Relaxed surfaces of CaGa2Sb2 (R-3m)

Miller indices refer to the conventional cell with roughly a = 4.3 Å, c = 26.0 Å. A slab's termination, or an adsorbate's site, needn't be the most stable one. Unless it was free, the lattice is the bulk crystal's, which may come from another functional.

A (10-14) slab (5 Ca, 10 Ga and 10 Sb atoms), relaxed in r2SCAN:
25
Lattice="4.3009 0 0 0 10.0243 0 0 0 29.1693" pbc="T T F"
Sb 2.15 8.499 7.976
Sb 2.15 3.796 8.07
Ga 0 2.23 8.152
Ca 0 6.219 8.269
Ga 0 9.889 8.668
Ga 2.15 4.246 10.777
Ca 2.15 8.227 11.221
Sb 0 5.789 11.346
Sb 0 0.597 11.365
Ga 2.15 2.12 11.971
Ga 0 6.086 14.015
Sb 2.15 7.64 14.5
Ca 0 0 14.585
Sb 2.15 2.384 14.669
Ga 0 3.938 15.155
Ga 2.15 7.904 17.198
Sb 0 4.236 17.823
Sb 0 9.427 17.804
Ca 2.15 1.798 17.949
Ga 2.15 5.778 18.392
Ga 0 0.135 20.501
Ca 0 3.805 20.9
Ga 0 7.794 21.018
Sb 2.15 6.228 21.1
Sb 2.15 1.526 21.193

A (10-11) slab (4 Ca, 8 Ga and 8 Sb atoms), relaxed in r2SCAN:
20
Lattice="4.3009 0 0 -2.1505 8.7957 0 0 0 29.4257" pbc="T T F"
Ga 2.15 4.692 8.039
Sb 0 6.419 8.243
Ca 2.15 8.658 9.264
Sb 2.15 2.289 9.883
Ga 0 5.812 10.865
Ga 0 3.354 11.176
Sb 2.15 7.07 11.979
Ca 2.15 0.58 12.816
Sb 0 2.716 13.818
Ga 2.15 6.397 14.582
Ga 2.15 3.976 14.844
Sb 0 7.657 15.608
Ca 0 0.998 16.609
Sb 2.15 3.303 17.447
Ga 0 7.019 18.25
Ga 0 4.561 18.56
Sb 2.15 8.084 19.543
Ca 2.15 1.715 20.161
Sb 0 3.954 21.183
Ga 2.15 5.681 21.386

A (10-17) slab (12 Ca, 24 Ga and 24 Sb atoms), relaxed in r2SCAN:
60
Lattice="8.6019 0 0 -2.1505 12.3027 0 0 0 30.8377" pbc="T T F"
Ca 6.439 11.809 7.863
Sb 4.247 9.83 8.099
Sb 0.053 9.854 8.092
Ga 2.14 8.333 8.61
Ga 6.459 8.427 8.624
Sb -0.004 4.714 9.447
Sb 4.305 4.758 9.446
Ga 6.462 6.282 9.711
Ga 2.14 6.233 9.79
Ca 2.183 2.656 10.352
Ca 6.419 2.662 10.373
Sb 4.306 0.328 10.569
Ga 0.039 10.976 10.595
Ga 4.26 10.96 10.598
Sb -0.005 0.317 10.744
Sb 2.138 7.633 12.18
Sb 6.463 7.63 12.158
Ga 4.309 9.25 12.341
Ga -0.008 9.275 12.346
Ca -0.005 5.259 12.664
Ca 4.306 5.305 12.66
Ga 4.304 1.258 13.113
Ga -0.003 1.35 13.28
Sb 2.175 2.933 13.444
Sb 6.426 2.935 13.461
Sb 0.007 10.233 14.877
Sb 4.294 10.215 14.871
Ga 6.443 11.835 14.901
Ga 2.159 11.876 14.868
Ca 2.143 7.888 15.435
Ca 6.459 7.9 15.403
Ga 2.159 3.953 15.936
Ga 6.443 3.912 15.969
Sb -0.007 5.555 15.961
Sb 4.308 5.573 15.967
Sb -0.024 0.552 17.394
Sb 4.326 0.55 17.377
Ga 2.153 2.135 17.558
Ga 6.449 2.227 17.724
Ca 0.005 10.529 18.174
Ca 4.296 10.483 18.178
Ga 0.008 6.512 18.491
Ga 4.293 6.538 18.497
Sb 2.138 8.158 18.679
Sb 6.464 8.155 18.658
Sb 2.155 3.168 20.094
Ga -0.039 4.812 20.243
Ga 4.341 4.828 20.24
Sb 6.446 3.157 20.268
Ca -0.032 0.829 20.486
Ca 4.333 0.823 20.465
Ga 6.462 9.555 21.048
Ga 2.14 9.506 21.127
Sb 4.297 11.03 21.392
Sb 0.004 11.073 21.391
Ga 2.142 7.36 22.214
Ga 6.462 7.455 22.228
Sb -0.053 5.934 22.746
Sb 4.354 5.957 22.739
Ca 2.163 3.979 22.974
